Relaxed structures from a DFT study of a free-standing (10-10) film of 6 cation layers cut from wurtzite (P63mc) GaN; at +2% biaxial strain, bare

They can include metastable forms, forms that only their symmetry keeps from distorting, and reference structures, such as a clean host or a free molecule. Many lattices were held, and may come from another functional. Learned potentials proposed many of the starting structures, and made any amorphous part.

A bulk crystal (GaN), relaxed in r2SCAN+rVV10 with the lattice of the film's plane held:
{"group": "Cmc2_1", "cell": {"a": 3.248, "b": 5.449, "c": 5.292}, "sites": [["Ga", "4a", 0, 0.3325, 0.5028], ["N", "4a", 0, 0.3301, 0.8772]]}

A film (12 Ga and 12 N atoms), relaxed in r2SCAN+rVV10:
24
Lattice="3.2483 0 0 0 5.2921 0 0 0 28.4" pbc="T T F"
N 3.234 2.604 7.018
Ga 3.234 4.395 7.279
Ga 1.61 1.937 7.694
N 1.61 5.253 7.745
N 1.612 1.99 9.729
Ga 1.612 0.047 9.76
Ga 3.236 2.643 10.548
N 3.236 4.619 10.548
Ga 3.237 0.011 12.404
N 3.237 1.987 12.41
Ga 1.613 2.647 13.284
N 1.613 4.63 13.27
Ga 1.613 0.001 15.116
N 1.613 1.984 15.13
Ga 3.237 2.656 15.996
N 3.237 4.632 15.989
N 3.236 1.971 17.852
Ga 3.236 5.288 17.852
Ga 1.612 2.691 18.64
N 1.612 4.634 18.671
N 1.61 2.605 20.655
Ga 1.61 4.58 20.706
Ga 3.234 1.746 21.119
N 3.234 5.247 21.382

A film (12 Ga and 12 N atoms), relaxed in r2SCAN+rVV10:
24
Lattice="3.2483 0 0 0 5.2921 0 0 0 28.4" pbc="T T F"
N 3.234 1.961 7.015
Ga 3.234 0.153 7.233
Ga 1.61 2.616 7.754
N 1.61 4.596 7.81
Ga 1.611 0.016 9.715
N 1.61 1.983 9.689
Ga 3.235 2.628 10.553
N 3.235 4.618 10.552
N 3.235 1.976 12.409
Ga 3.235 5.29 12.4
Ga 1.61 2.639 13.286
N 1.61 4.621 13.272
N 1.61 1.974 15.13
Ga 1.61 5.282 15.117
Ga 3.234 2.647 15.998
N 3.234 4.623 15.992
N 3.232 1.965 17.854
Ga 3.232 5.281 17.854
Ga 1.608 2.685 18.642
N 1.608 4.629 18.674
N 1.607 2.599 20.657
Ga 1.606 4.575 20.709
Ga 3.231 1.74 21.123
N 3.231 5.242 21.385

A film (12 Ga and 12 N atoms), relaxed in r2SCAN+rVV10:
24
Lattice="3.2483 0 0 0 5.2921 0 0 0 28.4" pbc="T T F"
N 3.245 1.97 7.016
Ga 3.246 0.16 7.231
Ga 1.621 2.624 7.755
N 1.621 4.605 7.81
Ga 1.622 0.027 9.715
N 1.622 1.994 9.689
Ga 3.246 2.64 10.553
N 3.246 4.63 10.553
Ga 3.247 0.012 12.399
N 3.247 1.99 12.409
Ga 1.623 2.653 13.286
N 1.622 4.635 13.273
Ga 1.623 0.006 15.114
N 1.623 1.988 15.128
Ga 3.247 2.657 16.001
N 3.247 4.634 15.992
N 3.247 1.981 17.847
Ga 3.247 5.283 17.847
Ga 1.623 2.669 18.685
N 1.623 4.636 18.711
N 1.623 1.954 20.59
Ga 1.623 5.265 20.645
Ga 3.247 2.801 21.168
N 3.247 4.61 21.384
